Relaxed structures from a DFT study of the aqueous cleavage of the Si-N bond of Si(OH)3-NHSiH3 (a cluster model of silicon nitride) by HO2⁻ (keeping its O-O bond); 3 further explicit waters

They can include metastable forms and fragments. Learned potentials proposed many of the starting structures.

The reactants' complex (14 H, 1 N, 8 O and 2 Si atoms, charge -1, singlet), relaxed in B3LYP-D4 in a continuum of water:
25
pbc="F F F"
O 1.557 -0.361 2.514
Si 0.758 -0.376 1.054
O -0.454 0.672 1.043
O 0.213 -1.918 0.768
N 1.979 -0.119 -0.134
Si 2.338 -1.083 -1.521
O -2.78 -0.391 0.604
O -2.366 -1.526 -0.191
O -0.803 1.948 -1.238
O -0.947 2.131 3.208
O -1.767 -0.268 -2.474
H 1.006 -0.21 3.297
H -1.888 0.054 0.824
H -0.706 -1.95 0.418
H 2.53 0.735 -0.045
H 3.362 -0.364 -2.322
H 2.875 -2.425 -1.171
H 1.145 -1.312 -2.379
H -2.184 -1.114 -1.087
H -0.621 1.504 -0.352
H -1.011 -0.732 -2.867
H -0.737 1.594 2.39
H -0.182 2.714 3.322
H -1.382 0.568 -2.096
H 0.064 2.229 -1.564

The products' complex (14 H, 1 N, 8 O and 2 Si atoms, charge -1, singlet), relaxed in B3LYP-D4 in a continuum of water:
25
pbc="F F F"
O -0.476 -0.145 0.969
Si -1.564 -0.172 -0.186
O -2.034 -1.684 -0.664
O -1.174 0.637 -1.551
N 1.534 0.806 -2.003
Si 2.143 -0.778 -2.391
O -3.053 0.459 0.343
O -2.891 1.816 0.847
O -1.53 1.065 3.067
O 1.688 1.395 0.976
O 0.895 -2.352 1.564
H -1.055 0.52 2.37
H -2.162 -2.345 0.033
H -0.196 0.723 -1.762
H 1.77 1.153 -1.064
H 1.618 -1.723 -1.376
H 3.628 -0.886 -2.403
H 1.639 -1.146 -3.736
H -2.527 1.652 1.761
H -1.986 0.423 3.631
H 0.375 -1.531 1.331
H 1.394 2.289 1.204
H 0.852 0.845 0.972
H 1.382 -2.561 0.754
H 1.731 1.54 -2.686

An intermediate (14 H, 1 N, 8 O and 2 Si atoms, charge -1, singlet), relaxed in B3LYP-D4 in a continuum of water:
25
pbc="F F F"
O 0.77 -2.213 -1.432
Si 0.14 -0.609 -1.078
O -0.856 -1.234 0.153
O -0.554 -0.489 -2.614
N 1.729 -0.013 -0.677
Si 3.154 -0.973 -0.589
O -0.435 1.092 -0.641
O -1.792 1.396 -1.048
O 0.124 2.293 1.691
O -1.184 -0.019 2.565
O -3.311 1.055 1.202
H 0.965 -2.358 -2.367
H -0.821 -2.201 0.183
H -1.127 0.289 -2.696
H 1.833 0.966 -0.42
H 4.252 -0.063 -0.15
H 3.096 -2.08 0.402
H 3.584 -1.563 -1.886
H -2.333 1.217 -0.233
H -0.048 1.889 0.796
H 1.089 2.324 1.771
H -0.646 0.797 2.452
H -1.002 -0.524 1.732
H -2.639 0.643 1.803
H -3.991 0.375 1.082

An intermediate (14 H, 1 N, 8 O and 2 Si atoms, charge -1, singlet), relaxed in B3LYP-D4 in a continuum of water:
25
pbc="F F F"
O 0.806 -1.861 0.873
Si 0.03 -0.378 0.698
O -1.574 -0.244 1.13
O 0.922 1.027 0.597
N 0.394 -0.208 2.71
Si 2.055 0.274 3.182
O -0.17 -0.691 -1.009
O -0.859 0.376 -1.749
O 1.128 1.986 -2.018
O -0.8 -0.741 -4.14
O -3.272 -0.23 -1.099
H 0.887 -2.348 0.04
H -2.22 -0.318 0.393
H 1.103 1.364 -0.308
H 0.125 -1.098 3.142
H 2.306 -0.244 4.549
H 3.031 -0.322 2.251
H 2.125 1.748 3.193
H 1.797 1.537 -2.556
H -0.836 -0.291 -3.239
H 0.316 1.37 -2.025
H -0.282 0.476 3.066
H -1.195 -0.102 -4.751
H -3.462 -1.107 -1.463
H -2.357 0.024 -1.467

An intermediate (14 H, 1 N, 8 O and 2 Si atoms, charge -1, singlet), relaxed in B3LYP-D4 in a continuum of water:
25
pbc="F F F"
O -0.059 0.441 -2.03
Si -0.087 0.776 -0.381
O 0.933 -0.034 0.573
O -1.377 1.631 0.287
N -1.434 -0.811 -0.306
Si -3.107 -0.504 -0.849
O 0.785 2.34 -0.531
O 2.043 2.209 -1.252
O -0.192 -1.238 2.623
O 1.706 -2.426 -0.262
O 3.234 1.06 0.912
H 0.558 1.017 -2.504
H -1.223 2.583 0.376
H 0.27 -0.74 1.879
H -1.423 -1.123 0.673
H -3.697 -1.782 -1.319
H -3.099 0.464 -1.962
H -3.88 0 0.304
H 1.267 -3.051 0.334
H 2.336 0.575 0.844
H -0.511 -0.549 3.223
H -0.994 -1.571 -0.833
H 1.4 -1.522 0.051
H 3.903 0.394 0.697
H 2.648 1.861 -0.545
